Relaxed structures: I41md TaP(103) on Fm-3m Cu(100)

3 cells of TaP(103) on 12 of Cu(100), with [33-1] along [01-5]; the film is strained by +1.4% and +0.3% in the plane and −0.5% along its normal. The learned potential PET-MAD placed the film on the substrate, for up to three pairs of terminations. DFT then relaxed up to 6 Å on each side of the interface, with the rest of the substrate held and the rest of the film rigid, and the same atoms of each slab alone.

The interface (84 Cu, 30 P and 30 Ta atoms), relaxed in r2SCAN+rVV10:
144
Lattice="5.0479 7.5718 0 -5.0479 7.5718 0 0 0 36" pbc="T T F"
Cu 0 -0.001 6.531
Cu 0 2.523 6.531
Cu -2.524 5.047 6.531
Cu 0 5.047 6.531
Cu 2.524 5.047 6.531
Cu -2.524 7.57 6.531
Cu 0 7.571 6.531
Cu 2.524 7.571 6.531
Cu -2.524 10.094 6.531
Cu 0 10.095 6.531
Cu 2.524 10.095 6.531
Cu 0 12.618 6.531
Cu -1.263 3.784 8.249
Cu 1.261 3.784 8.249
Cu -3.787 6.308 8.249
Cu -1.263 6.308 8.249
Cu 1.261 6.308 8.249
Cu 3.785 6.308 8.249
Cu -3.787 8.832 8.249
Cu -1.263 8.832 8.249
Cu 1.261 8.832 8.249
Cu 3.785 8.832 8.249
Cu -1.263 11.356 8.249
Cu 1.261 11.356 8.249
Cu 0.001 0.001 10.027
Cu 0.001 2.525 10.027
Cu -2.523 5.049 10.027
Cu 0.001 5.049 10.027
Cu 2.525 5.049 10.027
Cu -2.523 7.573 10.027
Cu 0.001 7.573 10.027
Cu 2.525 7.573 10.027
Cu -2.523 10.097 10.027
Cu 0.001 10.097 10.027
Cu 2.525 10.097 10.027
Cu 0.001 12.62 10.027
Cu -1.262 3.786 11.781
Cu 1.262 3.786 11.781
Cu -3.786 6.31 11.781
Cu -1.262 6.31 11.781
Cu 1.262 6.31 11.781
Cu 3.786 6.31 11.781
Cu -3.786 8.834 11.781
Cu -1.262 8.834 11.781
Cu 1.262 8.834 11.781
Cu 3.786 8.834 11.781
Cu -1.262 11.358 11.781
Cu 1.262 11.358 11.781
Cu -2.508 5.082 13.526
Cu -0.008 7.525 13.526
Cu 2.532 7.524 13.525
Cu -5.038 7.559 13.544
Cu -2.532 7.56 13.545
Cu -0.02 10.085 13.549
Cu 2.542 10.085 13.548
Cu -0.017 12.653 13.527
Cu 0.023 2.511 13.579
Cu 0.015 5.048 13.555
Cu 2.51 5.046 13.556
Cu -2.545 10.082 13.58
Cu 1.262 8.745 15.212
Cu 1.26 11.418 15.17
Cu -1.232 3.822 15.262
Cu -1.269 8.754 15.283
Cu 3.794 8.755 15.278
Cu -1.295 11.392 15.269
Cu 1.263 3.791 15.385
Cu -3.783 6.337 15.384
Cu -1.282 6.311 15.382
Cu 1.262 6.281 15.378
Cu 3.807 6.309 15.38
Cu -3.785 8.747 15.377
Cu 0.05 10.096 16.841
Cu 2.472 10.097 16.837
Cu -0.077 2.396 16.979
Cu -2.453 9.951 16.987
Cu -2.544 4.975 17.08
Cu 0.021 7.667 17.131
Cu 2.515 7.668 17.127
Cu 0.019 12.556 17.083
Cu -0.037 5.133 17.22
Cu 2.557 5.138 17.226
Cu 5.004 7.509 17.416
Cu -2.456 7.486 17.46
P 1.241 11.103 18.659
P -0.418 3.548 18.831
P -2.151 11.12 18.834
P -3.814 6.81 19.228
P -0.445 6.808 19.198
P 2.924 6.806 19.201
Ta -0.498 9.34 19.322
Ta 2.976 9.339 19.321
Ta -3.806 9.35 19.359
Ta -2.131 5.039 19.899
Ta 1.239 5.061 19.932
Ta -0.439 12.609 19.9
P 1.239 8.944 21.108
P -0.442 1.358 21.17
P -2.127 8.93 21.172
Ta -0.438 7.141 21.741
Ta 2.917 7.141 21.741
P 1.24 12.19 21.744
P -0.455 4.623 21.758
P 2.933 4.622 21.758
Ta -3.808 7.138 21.76
Ta 1.239 2.81 22.367
Ta -0.438 10.376 22.356
Ta 2.917 10.376 22.356
P -2.123 6.748 23.619
P 1.24 6.751 23.612
P -0.445 14.319 23.619
P -0.444 2.412 24.227
Ta -0.443 4.951 24.239
Ta 2.923 4.951 24.239
P -2.127 9.984 24.227
P 1.239 9.984 24.227
Ta 1.24 12.523 24.239
Ta -3.808 8.188 24.847
Ta -0.443 8.188 24.847
Ta 2.922 8.188 24.847
P -2.125 4.574 26.099
P 1.24 4.574 26.099
P -0.443 12.146 26.099
Ta -0.442 2.751 26.731
P -2.126 7.758 26.666
P 1.239 7.758 26.666
P 4.604 7.758 26.666
Ta -2.125 10.323 26.731
Ta 1.24 10.323 26.731
Ta -3.808 5.962 27.444
Ta -0.443 5.962 27.444
Ta 2.922 5.962 27.444
P 1.24 2.254 28.663
P -0.442 9.825 28.663
P 2.923 9.825 28.663
Ta -2.126 8.102 29.019
Ta 1.24 8.102 29.019
Ta 4.605 8.102 29.019
Ta -0.443 3.886 29.369
Ta -2.126 11.458 29.369
Ta 1.24 11.458 29.369
P -2.123 5.73 29.543
P 1.242 5.73 29.543
P -0.441 13.302 29.543

The strained slab of I41md TaP(103) alone (30 P and 30 Ta atoms), relaxed in r2SCAN+rVV10:
60
Lattice="5.0479 7.5718 0 -5.0479 7.5718 0 0 0 24" pbc="T T F"
P -0.442 3.378 6.574
P -2.124 10.949 6.574
P 1.241 10.95 6.574
P -3.807 6.786 7.112
P -0.441 6.786 7.112
P 2.924 6.786 7.112
Ta -3.807 9.312 7.341
Ta -0.441 9.312 7.341
Ta 2.924 9.312 7.341
Ta -2.124 4.964 7.736
Ta 1.241 4.964 7.736
Ta -0.441 12.536 7.736
P -0.441 1.286 9.099
P -2.124 8.858 9.099
P 1.241 8.858 9.099
P -0.441 4.549 9.608
P 2.924 4.549 9.608
Ta -3.806 7.049 9.646
Ta -0.441 7.049 9.646
Ta 2.924 7.049 9.646
P 1.241 12.121 9.608
Ta 1.241 2.74 10.259
Ta -0.441 10.312 10.259
Ta 2.924 10.312 10.259
P -2.124 6.672 11.518
P 1.241 6.672 11.518
P -0.441 14.244 11.518
P -0.442 2.348 12.117
Ta -0.441 4.887 12.129
Ta 2.924 4.887 12.129
P -2.125 9.92 12.117
P 1.241 9.92 12.117
Ta 1.242 12.459 12.129
Ta -3.806 8.125 12.737
Ta -0.441 8.125 12.737
Ta 2.924 8.125 12.737
P -2.123 4.51 13.988
P 1.242 4.511 13.988
P -0.441 12.082 13.988
Ta -0.44 2.688 14.62
P -2.124 7.695 14.555
P 1.241 7.695 14.555
P 4.606 7.695 14.555
Ta -2.123 10.26 14.62
Ta 1.242 10.26 14.62
Ta -3.806 5.899 15.334
Ta -0.441 5.899 15.334
Ta 2.924 5.899 15.334
P 1.242 2.19 16.552
P -0.441 9.762 16.552
P 2.925 9.762 16.552
Ta -2.124 8.038 16.909
Ta 1.242 8.038 16.909
Ta 4.607 8.038 16.909
Ta -0.441 3.822 17.259
Ta -2.124 11.394 17.259
Ta 1.242 11.394 17.259
P -2.121 5.667 17.432
P 1.244 5.667 17.432
P -0.439 13.239 17.432
